Relaxed point defects in PbCa4S5 (I4/m)

Each is one defect in a periodic cell, named by the atoms that it adds and removes. Nearby atoms may have rearranged, and its site needn't be the most stable one. Unless it was free, the lattice is the bulk crystal's, which may come from another functional.

S in place of one Ca atom (Ca19Pb5S26, charge -2), relaxed in r2SCAN+rVV10:
50
Lattice="0 9.071 -5.7386 9.071 0 -5.7386 -4.5355 -4.5355 -8.6079" pbc="T T T"
Ca 1.768 3.622 -17.182
S 4.511 4.553 -17.219
S 5.451 1.832 -14.361
Pb 4.573 4.482 -14.361
S 3.381 -1.742 -14.345
Ca 2.767 0.929 -14.34
Ca -0.933 2.486 -14.347
S 1.731 3.561 -14.347
S -1.148 5.15 -14.337
S -2.805 -0.863 -11.689
Ca -1.864 5.592 -11.625
S 0.975 -2.753 -11.452
Ca 3.663 -1.746 -11.532
S 2.783 0.982 -11.49
Ca -3.613 1.798 -11.465
Ca 5.465 1.785 -11.507
S -0.983 2.8 -11.477
Ca 1.77 3.614 -11.512
S 4.516 4.544 -11.481
Ca 7.253 5.483 -11.488
S 0.941 6.316 -11.48
Ca 3.561 7.294 -11.453
Pb -0.094 -0.01 -11.401
S 6.199 8.1 -11.426
S 6.273 -0.868 -11.255
S 1.73 3.632 -8.653
Ca 1.126 -2.561 -8.614
S -2.692 -2.518 -8.602
S 3.664 -1.654 -8.588
S 0.145 0.071 -8.608
Ca 2.772 0.996 -8.608
S 5.511 1.805 -8.594
Ca -0.962 2.693 -8.631
Ca 8.19 2.77 -8.556
Pb 4.534 4.542 -8.627
S -1.743 5.484 -8.627
S 7.307 5.506 -8.62
Ca 0.91 6.379 -8.617
S 3.557 7.342 -8.605
Ca 6.362 -0.905 -8.545
Pb -0.099 0.016 -5.789
S -0.989 2.81 -5.758
Ca 1.767 3.592 -5.8
S 0.919 6.293 -5.771
Pb 8.947 0.11 -5.736
S 2.751 0.953 -5.707
Ca 5.39 1.793 -5.711
S 4.537 4.47 -5.746
S 0.013 0.035 -2.87
Ca 2.687 1.065 -2.716

S in place of one Ca atom (Ca19Pb5S26, charge -4), loosely relaxed in r2SCAN+rVV10:
50
Lattice="0 9.071 -5.7386 9.071 0 -5.7386 -4.5355 -4.5355 -8.6079" pbc="T T T"
Ca 1.812 3.617 -17.212
S 4.548 4.586 -17.189
S 5.479 1.861 -14.369
Ca -0.88 2.501 -14.351
S 1.832 3.538 -14.359
Pb 4.589 4.482 -14.357
Ca 2.807 0.915 -14.31
S 3.025 -1.741 -14.111
S -1.378 5.014 -14.123
S -2.693 -0.692 -12.056
S 2.841 1.003 -11.464
Ca -3.57 1.843 -11.537
Ca 5.519 1.766 -11.487
Ca 1.811 3.603 -11.541
S 4.555 4.531 -11.476
Ca -1.797 5.517 -11.485
Ca 7.324 5.506 -11.474
Ca 3.585 7.282 -11.452
S 0.891 -2.82 -11.366
Ca 3.589 -1.763 -11.45
Pb -0.106 -0.035 -11.43
S -0.918 2.751 -11.422
S 0.967 6.294 -11.446
S 6.221 8.086 -11.424
S 6.243 -0.949 -11.26
S -3.136 -1.751 -9.338
S 1.763 3.632 -8.752
Pb -4.248 -3.967 -8.599
Ca 0.91 -2.677 -8.563
S 3.571 -1.699 -8.565
S 0.151 0.07 -8.617
Ca 2.775 0.963 -8.619
S 5.54 1.784 -8.583
Ca -0.939 2.669 -8.617
Pb 4.597 4.529 -8.616
S -1.696 5.477 -8.599
S 7.369 5.499 -8.595
Ca 0.945 6.425 -8.599
S 3.601 7.346 -8.606
Ca 6.365 -0.912 -8.513
Ca 8.417 2.826 -8.283
Ca 1.776 3.621 -6.004
Pb -0.121 0.02 -5.775
S 2.655 0.915 -5.753
S -0.964 2.8 -5.777
S 4.531 4.464 -5.8
S 0.929 6.318 -5.835
Ca 5.24 1.701 -5.674
S -0.004 0.02 -2.897
Ca 2.634 1.182 -2.561

S in place of one Ca atom (Ca19Pb5S26, charge +1, atomic moments summing to 0.7 μB), relaxed in r2SCAN+rVV10:
50
Lattice="0 9.071 -5.7386 9.071 0 -5.7386 -4.5355 -4.5355 -8.6079" pbc="T T T"
Ca 1.811 3.594 -17.227
S 4.546 4.52 -17.213
S 5.644 1.482 -14.353
Ca -0.948 2.727 -14.361
Pb 4.495 4.639 -14.36
S 3.531 -1.757 -14.34
S -0.011 -0.014 -14.324
Ca 2.694 0.861 -14.335
S 1.779 3.541 -14.347
S -2.765 -0.941 -11.684
Pb -0.077 -0.029 -11.581
Ca -3.586 1.772 -11.606
Ca 3.634 -1.804 -11.528
S 2.795 0.93 -11.46
S -0.963 2.775 -11.472
Ca 1.802 3.576 -11.495
S 4.544 4.508 -11.48
Ca -1.817 5.51 -11.522
Ca 7.279 5.475 -11.465
S 0.943 6.279 -11.491
Ca 3.594 7.255 -11.451
S 0.953 -2.778 -11.448
Ca 5.492 1.764 -11.387
S 6.271 8.108 -11.442
S 6.282 -0.938 -11.259
S 1.755 3.53 -8.654
Pb -4.48 -4.428 -8.595
S -1.734 -3.64 -8.621
Ca 0.882 -2.856 -8.603
S 3.548 -1.827 -8.599
S -2.455 -0.388 -8.61
S -0.456 -0.014 -8.607
Ca 2.909 0.971 -8.612
S 5.529 1.769 -8.571
Ca 8.196 2.756 -8.564
Ca -0.912 2.876 -8.632
Pb 4.561 4.577 -8.635
S -1.765 5.499 -8.603
S 7.339 5.481 -8.589
Ca 0.942 6.345 -8.627
S 3.589 7.316 -8.617
Ca 6.372 -0.928 -8.51
S 2.759 0.907 -5.801
S -0.969 2.765 -5.771
Ca 1.786 3.576 -5.83
S 0.946 6.286 -5.799
Ca 5.465 1.774 -5.703
Pb -0.073 -0.028 -5.632
S 0.024 0.007 -2.895
Ca 2.74 0.963 -2.852

S in place of one Ca atom (Ca19Pb5S26, charge +3, atomic moments summing to 0.7 μB), relaxed in r2SCAN+rVV10:
50
Lattice="0 9.071 -5.7386 9.071 0 -5.7386 -4.5355 -4.5355 -8.6079" pbc="T T T"
S 4.539 4.569 -17.286
Ca 1.809 3.612 -17.243
S 3.985 -1.548 -14.376
Ca 2.609 1.002 -14.358
S 5.525 1.398 -14.388
S 1.756 3.616 -14.36
Ca -0.918 2.724 -14.344
Pb 4.526 4.617 -14.345
S -0.009 -0.058 -14.243
S 0.996 -2.739 -11.514
S 2.781 0.926 -11.496
Ca -3.63 1.92 -11.549
S -0.95 2.757 -11.475
Ca 1.804 3.628 -11.509
S 4.545 4.503 -11.476
Ca -1.804 5.506 -11.525
Ca 7.246 5.471 -11.486
S 0.932 6.325 -11.499
S 6.285 8.139 -11.472
Ca 3.673 -1.799 -11.408
S 6.305 -0.903 -11.423
Pb 0.135 0.049 -11.394
Ca 5.478 1.774 -11.389
Ca 3.605 7.24 -11.443
S -2.856 -0.87 -10.977
S -3.182 -0.7 -8.911
Ca 8.078 2.722 -8.692
S 1.777 3.594 -8.66
Ca 0.93 6.343 -8.658
S -1.77 -3.66 -8.63
Ca 0.871 -2.735 -8.617
S 3.631 -1.865 -8.581
Ca 6.372 -0.955 -8.582
S 0.057 0.026 -8.581
Ca 2.757 0.919 -8.589
Ca -0.87 2.737 -8.643
Pb 4.548 4.564 -8.617
S -1.749 5.452 -8.612
S 7.35 5.47 -8.592
S 3.598 7.297 -8.607
S 5.498 1.746 -8.544
Ca 1.796 3.597 -5.922
Pb -0.082 -0.057 -5.802
S -0.92 2.763 -5.751
Pb 0.122 8.982 -5.782
S 2.705 0.958 -5.697
Ca 5.321 1.713 -5.713
S 0.946 6.267 -5.738
S 0.025 0.036 -2.98
Ca 2.778 0.88 -2.812

S in place of one Ca atom (Ca19Pb5S26, charge -1, atomic moments summing to 0.7 μB), relaxed in r2SCAN+rVV10:
50
Lattice="0 9.071 -5.7386 9.071 0 -5.7386 -4.5355 -4.5355 -8.6079" pbc="T T T"
S 4.498 4.544 -17.273
Ca 1.761 3.622 -17.165
S 5.447 1.841 -14.356
Pb 4.581 4.477 -14.372
S 3.389 -1.749 -14.344
Ca 2.764 0.934 -14.335
Ca -0.906 2.51 -14.344
S 1.73 3.586 -14.34
S -1.208 5.191 -14.342
S -2.79 -0.866 -11.676
Ca -1.843 5.574 -11.578
S 0.979 -2.751 -11.453
Ca 3.663 -1.734 -11.534
S 2.785 0.984 -11.485
Ca -3.606 1.788 -11.453
Ca 5.469 1.785 -11.507
S -0.978 2.804 -11.475
Ca 1.776 3.613 -11.502
S 4.525 4.563 -11.526
Ca 7.256 5.46 -11.489
S 0.948 6.32 -11.48
Ca 3.573 7.299 -11.462
Pb -0.085 -0.006 -11.394
S 6.267 8.125 -11.433
S 6.298 -0.873 -11.291
S -2.814 -2.579 -8.606
Ca 1.136 -2.576 -8.607
S 3.672 -1.66 -8.59
Ca 6.352 -0.909 -8.575
S 0.12 0.045 -8.571
Ca 2.762 0.991 -8.604
S 5.507 1.802 -8.596
Ca -0.955 2.688 -8.621
Ca 8.185 2.779 -8.554
S 1.734 3.637 -8.642
Pb 4.54 4.538 -8.631
S -1.743 5.479 -8.623
S 7.308 5.511 -8.62
Ca 0.918 6.37 -8.625
S 3.564 7.346 -8.613
Pb -0.09 0.014 -5.781
S -0.974 2.805 -5.752
Ca 1.773 3.596 -5.797
S 4.533 4.487 -5.752
S 0.91 6.365 -5.765
Pb 8.898 0.049 -5.732
S 2.761 0.951 -5.706
Ca 5.39 1.816 -5.717
S -0.005 0.021 -2.809
Ca 2.705 1.052 -2.765

S in place of one Ca atom (Ca19Pb5S26, charge -3, atomic moments summing to 0.6 μB), loosely relaxed in r2SCAN+rVV10:
50
Lattice="0 9.071 -5.7386 9.071 0 -5.7386 -4.5355 -4.5355 -8.6079" pbc="T T T"
Ca 1.814 3.617 -17.203
S 4.539 4.582 -17.217
S 5.465 1.854 -14.355
Ca 2.795 0.918 -14.306
Ca -0.889 2.564 -14.319
S 1.8 3.554 -14.341
Pb 4.575 4.486 -14.34
S 3.168 -1.745 -14.136
S -1.487 5.11 -14.121
S -2.728 -0.674 -11.961
S 2.817 0.993 -11.453
Ca 5.506 1.764 -11.488
Ca -3.589 1.882 -11.501
Ca 1.816 3.609 -11.513
S 4.554 4.54 -11.464
Ca 7.313 5.504 -11.457
Ca 3.604 7.286 -11.451
S 0.904 -2.813 -11.377
Ca 3.591 -1.774 -11.436
Pb -0.049 -0.014 -11.403
S -0.912 2.762 -11.408
Ca -1.796 5.503 -11.446
S 0.971 6.294 -11.44
S 6.264 8.111 -11.425
S 6.246 -0.96 -11.301
S -3.031 -1.666 -9.681
Pb -4.293 -4.085 -8.661
S 1.758 3.625 -8.704
Ca 0.894 -2.682 -8.563
S 3.563 -1.702 -8.554
S 0.144 0.067 -8.606
Ca 2.77 0.96 -8.595
S 5.536 1.782 -8.578
Ca -0.947 2.669 -8.593
Pb 4.585 4.536 -8.597
S -1.706 5.467 -8.573
S 7.357 5.497 -8.584
Ca 0.941 6.395 -8.59
S 3.598 7.342 -8.596
Ca 6.344 -0.931 -8.534
Ca 8.312 2.778 -8.396
Ca 1.779 3.618 -5.947
Pb -0.118 -0.005 -5.788
S 4.532 4.484 -5.765
S 0.933 6.344 -5.797
S 2.698 0.933 -5.71
Ca 5.317 1.739 -5.674
S -0.961 2.796 -5.733
S -0.018 -0.02 -2.912
Ca 2.678 1.059 -2.698

S in place of one Pb atom (Ca20Pb4S26, charge +2), loosely relaxed in r2SCAN+rVV10:
50
Lattice="0 9.071 -5.7386 9.071 0 -5.7386 -4.5355 -4.5355 -8.6079" pbc="T T T"
S 4.53 4.535 -17.54
Ca 1.816 3.601 -17.211
S 5.459 1.727 -14.352
Ca -0.948 2.739 -14.355
Pb 4.554 4.541 -14.397
S 3.72 -2.15 -14.339
Ca 2.717 0.975 -14.342
S 1.716 3.601 -14.343
S 4.551 4.575 -11.603
Ca 3.608 -1.819 -11.472
S -2.785 -0.925 -11.513
S 6.298 -0.942 -11.474
Pb -0.006 0.002 -11.46
S 2.795 0.926 -11.504
Ca -3.613 1.813 -11.473
Ca 5.473 1.804 -11.484
S -0.954 2.774 -11.477
Ca 1.788 3.588 -11.476
Ca -1.825 5.457 -11.483
Ca 7.281 5.476 -11.479
S 0.923 6.286 -11.492
Ca 3.557 7.251 -11.491
S 6.707 8.271 -11.467
S 9.063 9.056 -11.47
S 0.932 -2.792 -11.438
S 3.609 7.319 -8.653
S -2.134 -3.728 -8.616
Ca 0.961 -2.727 -8.598
S 3.609 -1.758 -8.592
Ca -2.745 -0.952 -8.609
Ca 6.363 -0.927 -8.612
Ca 2.748 0.942 -8.609
S 5.49 1.753 -8.609
Ca -0.938 2.726 -8.602
Ca 8.149 2.717 -8.606
S 1.74 3.607 -8.579
Pb 4.54 4.525 -8.624
S -1.762 5.473 -8.613
S 7.319 5.458 -8.578
Ca 0.926 6.355 -8.616
S -0.013 -0.04 -8.49
Pb -0.019 -0.012 -5.688
S 2.825 0.921 -5.74
Ca 5.484 1.805 -5.731
S -0.921 2.803 -5.733
Ca 1.825 3.541 -5.745
S 4.532 4.538 -5.741
S 0.805 6.7 -5.743
Ca 2.719 0.929 -2.865
S 0.002 -0.005 -2.563

S in place of one Pb atom (Ca20Pb4S26, charge +1, atomic moments summing to 0.7 μB), relaxed in r2SCAN+rVV10:
50
Lattice="0 9.071 -5.7386 9.071 0 -5.7386 -4.5355 -4.5355 -8.6079" pbc="T T T"
Ca 1.844 3.61 -17.124
S 4.525 4.528 -17.106
Pb 4.551 4.544 -14.355
S 3.58 -1.756 -14.347
Ca 2.745 0.914 -14.325
S 5.492 1.745 -14.319
Ca -0.914 2.837 -14.349
S 1.763 3.587 -14.314
S 0.963 -2.794 -11.493
Ca 3.618 -1.829 -11.515
S -2.793 -0.906 -11.535
S 6.306 -0.939 -11.5
Pb -0.002 0.005 -11.465
S 2.796 0.95 -11.464
Ca 5.471 1.792 -11.47
S -0.963 2.775 -11.484
Ca 1.786 3.578 -11.462
Ca 7.208 5.365 -11.473
Ca -1.851 5.45 -11.536
S 0.925 6.269 -11.497
Ca 3.502 7.213 -11.494
S 6.724 8.197 -11.474
S 8.796 8.571 -11.49
Ca -3.622 1.839 -11.38
S 4.527 4.562 -11.441
Ca 6.388 -0.925 -8.697
Ca 0.914 6.377 -8.684
S -1.755 -3.59 -8.628
Ca 0.911 -2.729 -8.634
S 3.63 -1.746 -8.577
Ca -2.77 -0.995 -8.633
S 0.006 0.007 -8.631
Ca 2.756 0.928 -8.617
S 5.498 1.743 -8.602
Ca -0.933 2.731 -8.608
Ca 8.156 2.704 -8.562
S 1.739 3.622 -8.559
Pb 4.538 4.542 -8.59
S -1.739 5.49 -8.595
S 7.323 5.487 -8.623
S 3.612 7.319 -8.646
Pb -0.012 -0.024 -5.75
S 2.891 0.892 -5.743
Ca 5.517 1.908 -5.738
S -0.918 2.792 -5.733
Ca 1.842 3.444 -5.738
S 4.445 4.602 -5.733
S 0.706 6.709 -5.737
S 0.016 -0.005 -2.993
Ca 2.729 0.934 -2.833

Ca in place of one S atom (Ca21Pb5S24, charge +2), loosely relaxed in r2SCAN+rVV10:
50
Lattice="0 9.071 -5.7386 9.071 0 -5.7386 -4.5355 -4.5355 -8.6079" pbc="T T T"
Ca 1.756 3.617 -17.179
Pb 4.538 4.54 -14.766
S 3.492 -1.705 -14.387
Ca -0.837 2.685 -14.351
S -0.03 0.011 -14.261
Ca 2.687 0.995 -14.332
S 5.465 1.69 -14.3
S 1.759 3.63 -14.341
Ca -3.36 3.972 -12.48
S 0.9 -2.761 -11.462
Ca 3.533 -1.729 -11.456
S 6.21 -0.932 -11.463
Pb 0.002 -0.027 -11.457
S 2.718 0.954 -11.473
Ca 5.419 1.856 -11.475
Ca 1.863 3.642 -11.461
Ca 3.656 7.25 -11.51
S 6.245 8.189 -11.481
S -2.808 -1.187 -11.413
S -1.094 2.914 -11.433
S 4.55 4.549 -11.428
Ca 7.228 5.488 -11.447
S 1.125 6.352 -11.411
Ca -3.581 1.288 -11.239
Ca -1.406 5.828 -11.226
Ca 8.031 2.743 -8.667
Ca 0.937 -2.726 -8.58
S 3.544 -1.757 -8.638
Ca 6.214 -0.951 -8.638
S -0.039 -0.007 -8.566
Ca 2.689 0.942 -8.593
S 5.437 1.732 -8.597
Ca -0.981 2.765 -8.582
S 1.713 3.598 -8.578
Pb 4.511 4.501 -8.649
S 7.322 5.528 -8.597
S 3.614 7.313 -8.572
Ca -2.741 -0.998 -8.522
S -1.707 5.54 -8.535
Ca 0.992 6.334 -8.493
S -1.777 -3.633 -8.422
Pb 8.656 0.232 -6.105
Pb 0.013 0.118 -5.814
S 2.747 0.929 -5.721
Ca 5.357 1.871 -5.733
S -0.964 2.813 -5.74
Ca 1.802 3.587 -5.72
S 0.955 6.336 -5.549
S -0.1 -0.004 -2.898
Ca 2.739 0.841 -2.84

Ca in place of one S atom (Ca21Pb5S24, charge +4), loosely relaxed in r2SCAN+rVV10:
50
Lattice="0 9.071 -5.7386 9.071 0 -5.7386 -4.5355 -4.5355 -8.6079" pbc="T T T"
Ca 1.602 3.579 -17.179
S 3.484 -1.711 -14.384
Ca -0.826 2.668 -14.352
Pb 4.545 4.539 -14.399
Ca 2.707 0.999 -14.344
S 5.476 1.699 -14.269
S 1.769 3.636 -14.337
Ca -3.333 3.962 -12.55
S 4.567 4.543 -11.723
S 0.937 -2.772 -11.465
Ca 3.449 -1.572 -11.462
S 6.143 -1.073 -11.457
Pb -0.006 -0.057 -11.462
S 2.692 1.025 -11.474
Ca 5.446 1.793 -11.465
Ca 1.819 3.663 -11.464
Ca 3.66 7.3 -11.523
S 6.263 8.192 -11.459
S -2.789 -1.222 -11.405
S -1.15 2.935 -11.4
Ca 7.291 5.511 -11.429
S 1.159 6.371 -11.411
Ca -3.499 1.249 -11.218
Ca -1.335 5.814 -11.208
Ca 8.032 2.778 -8.672
Ca 0.929 -2.721 -8.576
S 3.545 -1.774 -8.639
Ca 6.209 -0.949 -8.636
S -0.042 -0.001 -8.619
Ca 2.689 0.95 -8.591
S 5.435 1.746 -8.604
Ca -0.963 2.764 -8.556
S 1.748 3.615 -8.58
Pb 4.49 4.48 -8.616
S 7.392 5.641 -8.587
S 3.571 7.274 -8.573
Ca -2.749 -1.023 -8.513
S -1.721 5.535 -8.509
Ca 0.975 6.332 -8.474
S -1.771 -3.658 -8.421
Pb 8.647 0.252 -6.155
Pb 0.03 0.116 -5.832
S 4.52 4.535 -5.793
S 2.721 0.925 -5.722
Ca 5.355 1.851 -5.747
S -0.967 2.807 -5.731
Ca 1.796 3.581 -5.717
S 0.982 6.34 -5.527
S -0.122 0.01 -2.913
Ca 2.727 0.818 -2.837

Ca in place of one S atom (Ca21Pb5S24, charge -2), relaxed in r2SCAN+rVV10:
50
Lattice="0 9.071 -5.7386 9.071 0 -5.7386 -4.5355 -4.5355 -8.6079" pbc="T T T"
Ca 3.974 3.481 -18.665
Ca 1.378 3.566 -17.002
Pb 4.497 4.42 -14.794
S 3.248 -1.386 -14.351
Ca 2.689 1.124 -14.331
S 5.547 1.748 -14.278
Ca -1.041 2.705 -14.261
S 1.697 3.638 -14.292
Ca 3.68 -1.752 -11.596
Ca 7.124 5.344 -11.556
Ca -1.82 5.522 -11.559
S 1.015 -2.816 -11.469
Pb 0.112 -0.029 -11.492
S 2.825 0.998 -11.453
Ca 1.816 3.627 -11.45
Ca 3.571 7.21 -11.482
S -2.689 -1.016 -11.437
S 6.309 -0.859 -11.408
Ca 5.482 1.85 -11.43
S -0.955 2.795 -11.422
S 4.486 4.51 -11.384
S 0.963 6.278 -11.443
S 6.182 8.051 -11.373
Ca -3.408 1.509 -11.265
S 3.698 -1.716 -8.654
S 0.123 0.043 -8.666
S -1.775 5.439 -8.661
S -1.277 -3.652 -8.565
Pb -3.984 -3.427 -8.616
Ca 1.122 -2.637 -8.592
Ca 6.383 -0.945 -8.565
Ca 2.781 0.937 -8.582
S 5.511 1.751 -8.555
Ca -0.896 2.719 -8.561
S 1.778 3.599 -8.559
Pb 4.546 4.51 -8.605
S 7.409 5.693 -8.649
Ca 0.832 6.335 -8.556
Ca -2.561 -0.861 -8.528
S 3.41 7.263 -8.543
Ca 8.219 2.63 -8.444
Pb -0.005 -0.03 -5.698
S 2.81 0.911 -5.692
Ca 5.446 1.814 -5.693
S -0.933 2.776 -5.674
Ca 1.824 3.557 -5.685
S 4.45 4.585 -5.715
S 0.856 6.152 -5.625
S -0.052 -0.094 -3.014
Ca 2.597 0.882 -2.691

Ca in place of one S atom (Ca21Pb5S24, charge -4), loosely relaxed in r2SCAN+rVV10:
50
Lattice="0 9.071 -5.7386 9.071 0 -5.7386 -4.5355 -4.5355 -8.6079" pbc="T T T"
Pb 4.457 4.56 -17.716
Ca 1.664 3.588 -17.294
Ca 5.935 3.855 -15.285
Pb 3.397 4.98 -14.774
S 3.544 -1.652 -14.462
Ca 2.763 0.948 -14.456
S 5.617 1.485 -14.355
Ca -1.219 2.738 -14.391
S 1.318 3.199 -14.439
Ca -3.657 1.599 -11.715
Ca 1.862 3.655 -11.722
Ca -1.692 5.652 -11.728
Ca 3.633 7.204 -11.725
S 0.811 -2.663 -11.598
Ca 3.529 -1.702 -11.552
S -2.792 -1.015 -11.564
Pb -0.018 0.026 -11.598
S 2.797 1.039 -11.59
Ca 5.487 1.847 -11.554
Ca 7.247 5.548 -11.556
S 0.994 6.31 -11.596
S 6.187 8.082 -11.595
S 6.326 -0.847 -11.531
S 4.612 4.502 -11.475
S -1.027 2.848 -11.383
Ca 0.86 -2.633 -8.759
S 3.678 -1.323 -8.753
S -1.726 -3.598 -8.746
Ca -2.806 -1.112 -8.669
S 0.054 0.001 -8.68
Ca 2.754 1.079 -8.702
S 5.519 1.816 -8.686
S 1.783 3.654 -8.731
Pb 4.605 4.551 -8.711
S 7.297 5.399 -8.713
Ca 0.992 6.412 -8.666
S 3.529 7.341 -8.746
Ca 6.38 -0.905 -8.642
Ca -0.679 2.564 -8.555
Ca 8.15 2.661 -8.609
S -1.526 5.605 -8.627
S 0.898 6.125 -5.858
S 2.801 0.934 -5.827
Ca 5.562 1.737 -5.78
S -0.92 2.791 -5.792
Ca 1.861 3.561 -5.829
S 4.496 4.424 -5.778
Pb 0.018 0.026 -5.702
S 0.019 0.012 -2.897
Ca 2.692 0.919 -2.946

Ca in place of one S atom (Ca21Pb5S24, charge +3, atomic moments summing to 0.3 μB), loosely relaxed in r2SCAN+rVV10:
50
Lattice="0 9.071 -5.7386 9.071 0 -5.7386 -4.5355 -4.5355 -8.6079" pbc="T T T"
Ca 1.716 3.612 -17.178
Pb 4.535 4.543 -14.492
S 3.489 -1.706 -14.391
Ca -0.832 2.678 -14.353
Ca 2.693 0.991 -14.334
S 5.467 1.696 -14.282
S 1.764 3.631 -14.329
Ca -3.35 3.962 -12.525
S 4.554 4.548 -11.615
S 0.907 -2.761 -11.46
Ca 3.503 -1.687 -11.462
S 6.187 -0.977 -11.458
Pb 0 -0.04 -11.465
S 2.711 0.97 -11.471
Ca 5.431 1.827 -11.469
Ca 1.839 3.642 -11.458
Ca 3.652 7.28 -11.505
S 6.251 8.19 -11.474
S -2.799 -1.197 -11.409
S -1.122 2.927 -11.415
Ca 7.258 5.499 -11.438
S 1.135 6.356 -11.411
Ca -3.551 1.277 -11.23
Ca -1.384 5.825 -11.216
Ca 8.034 2.752 -8.673
Ca 0.93 -2.722 -8.577
S 3.546 -1.765 -8.629
Ca 6.217 -0.945 -8.636
S -0.042 -0.002 -8.599
Ca 2.687 0.947 -8.592
S 5.433 1.742 -8.601
Ca -0.973 2.764 -8.57
S 1.728 3.608 -8.58
Pb 4.505 4.495 -8.648
S 7.343 5.562 -8.592
S 3.611 7.299 -8.571
Ca -2.746 -1.01 -8.518
S -1.713 5.538 -8.518
Ca 0.99 6.338 -8.491
S -1.773 -3.642 -8.422
Pb 8.645 0.248 -6.137
Pb 0.021 0.118 -5.82
S 2.738 0.927 -5.722
Ca 5.358 1.86 -5.739
S -0.965 2.808 -5.737
Ca 1.798 3.58 -5.721
S 4.511 4.54 -5.748
S 0.965 6.33 -5.547
S -0.107 0.001 -2.912
Ca 2.732 0.832 -2.838

Ca in place of one S atom (Ca21Pb5S24, charge +1, atomic moments summing to 0.5 μB), loosely relaxed in r2SCAN+rVV10:
50
Lattice="0 9.071 -5.7386 9.071 0 -5.7386 -4.5355 -4.5355 -8.6079" pbc="T T T"
Ca 1.764 3.607 -17.186
Pb 4.575 4.537 -14.781
Ca -0.834 2.674 -14.362
S 3.509 -1.524 -14.277
S -0.024 0.009 -14.299
Ca 2.686 1.05 -14.314
S 5.488 1.711 -14.284
S 1.755 3.653 -14.342
Ca -3.413 3.974 -12.691
S 0.919 -2.761 -11.467
Pb 0.004 -0.033 -11.461
Ca 5.435 1.851 -11.463
Ca 1.852 3.637 -11.462
Ca 3.601 7.221 -11.499
Ca 3.552 -1.714 -11.45
S -2.801 -1.166 -11.396
S 6.232 -0.933 -11.424
S 2.724 0.974 -11.447
S -1.128 2.92 -11.449
S 4.538 4.526 -11.445
Ca 7.233 5.475 -11.421
S 1.072 6.319 -11.426
S 6.133 8.08 -11.387
Ca -3.57 1.337 -11.234
Ca -1.472 5.772 -11.218
Pb 4.519 4.509 -8.655
Ca 0.945 -2.711 -8.592
S 3.571 -1.75 -8.632
Ca 6.279 -0.927 -8.572
S -0.034 0.001 -8.625
Ca 2.693 0.938 -8.589
S 5.435 1.736 -8.598
Ca 8.061 2.682 -8.604
Ca -0.968 2.758 -8.57
S 1.718 3.592 -8.582
S 7.338 5.511 -8.579
S 3.621 7.296 -8.563
S -1.73 -3.62 -8.457
Ca -2.735 -0.997 -8.501
S -1.704 5.531 -8.512
Ca 0.991 6.341 -8.491
Pb 8.375 0.385 -6.166
Pb 0.03 0.09 -5.794
S 2.769 0.931 -5.727
Ca 5.382 1.872 -5.74
S -0.96 2.8 -5.707
Ca 1.804 3.574 -5.715
S 0.968 6.265 -5.574
S 0.061 -0.08 -3.025
Ca 2.738 0.836 -2.831

Ca in place of one S atom (Ca21Pb5S24, charge -1, atomic moments summing to 0.4 μB), relaxed in r2SCAN+rVV10:
50
Lattice="0 9.071 -5.7386 9.071 0 -5.7386 -4.5355 -4.5355 -8.6079" pbc="T T T"
Ca 3.968 3.468 -18.626
Ca 1.367 3.562 -16.998
Pb 4.518 4.449 -14.78
S 3.29 -1.4 -14.334
S -0.055 0.046 -14.31
Ca 2.707 1.128 -14.316
S 5.55 1.737 -14.278
Ca -1.01 2.7 -14.251
S 1.695 3.64 -14.291
Ca 3.632 -1.747 -11.559
Ca 7.127 5.35 -11.556
S 0.991 -2.818 -11.461
S -2.691 -1.012 -11.451
Pb 0.107 -0.02 -11.484
Ca -1.778 5.499 -11.523
Ca 3.578 7.209 -11.476
S 6.285 -0.924 -11.443
S 2.826 0.996 -11.444
Ca 5.49 1.836 -11.431
S -0.934 2.796 -11.414
Ca 1.829 3.628 -11.446
S 4.495 4.509 -11.382
S 0.965 6.28 -11.433
S 6.199 8.074 -11.373
Ca -3.379 1.516 -11.259
Pb -4.044 -3.484 -8.785
Ca 1.104 -2.646 -8.577
S 3.678 -1.723 -8.647
Ca 6.369 -0.954 -8.575
Ca -2.584 -0.89 -8.555
S 0.094 0.036 -8.637
Ca 2.774 0.939 -8.579
S 5.514 1.75 -8.559
Ca -0.894 2.721 -8.555
S 1.782 3.603 -8.557
Pb 4.533 4.51 -8.608
S -1.771 5.436 -8.65
S 7.43 5.702 -8.638
Ca 0.834 6.338 -8.552
S -1.33 -3.64 -8.547
Ca 8.199 2.684 -8.494
S 3.405 7.271 -8.54
Pb 0.002 -0.037 -5.705
S 2.804 0.916 -5.696
Ca 5.443 1.821 -5.692
S -0.927 2.783 -5.678
Ca 1.83 3.572 -5.69
S 0.882 6.198 -5.622
S -0.066 -0.09 -2.991
Ca 2.627 0.899 -2.747
